Relaxed surfaces of Y2SnS5 (Imm2)

Miller indices refer to the conventional cell with roughly a = 4.0 Å, b = 19.6 Å, c = 5.4 Å. A slab's termination, or an adsorbate's site, needn't be the most stable one. Unless it was free, the lattice is the bulk crystal's, which may come from another functional.

A (010) slab (20 S, 4 Sn and 8 Y atoms), relaxed in r2SCAN:
32
Lattice="3.9894 0 0 0 10.8018 0 0 0 34.9331" pbc="T T F"
S 1.995 2.546 7.091
Sn 0 2.551 8.512
S 0 0.367 9.573
S 0 4.738 9.568
Y 1.995 5.202 11.4
Y 1.995 10.709 11.404
S 1.995 7.956 11.739
S 1.995 2.555 11.932
S 0 5.265 13.284
S 0 10.653 13.288
Y 0 7.97 13.661
Y 0 2.572 13.766
S 1.995 7.698 15.527
S 1.995 2.284 15.603
Sn 1.995 3.785 17.467
S 0 5.195 17.467
Sn 1.995 9.125 17.467
S 0 10.535 17.467
S 1.995 2.284 19.33
S 1.995 7.698 19.406
Y 0 2.572 21.168
Y 0 7.97 21.272
S 0 5.265 21.649
S 0 10.653 21.645
S 1.995 2.555 23.002
S 1.995 7.956 23.194
Y 1.995 5.202 23.533
Y 1.995 10.709 23.529
S 0 0.367 25.36
S 0 4.738 25.365
Sn 0 2.551 26.421
S 1.995 2.546 27.842

A (010) slab (10 S, 2 Sn and 4 Y atoms), relaxed in r2SCAN with the first 6 atoms held:
16
Lattice="3.9894 0 0 0 5.4009 0 0 0 33.0282" pbc="T T F"
S 1.995 2.426 13.657
Sn 1.995 3.885 15.562
S 0 5.296 15.562
S 1.995 2.426 17.467
Y 0 2.706 19.32
S 0 5.392 19.747
S 0 5.373 7.756
Y 1.995 5.395 9.479
S 1.995 2.693 9.934
S 0 5.396 11.458
Y 0 2.708 11.781
S 1.995 2.692 21.197
Y 1.995 0.003 21.606
S 0 5.19 23.469
S 1.995 2.734 25.251
Sn 0 1.254 25.424
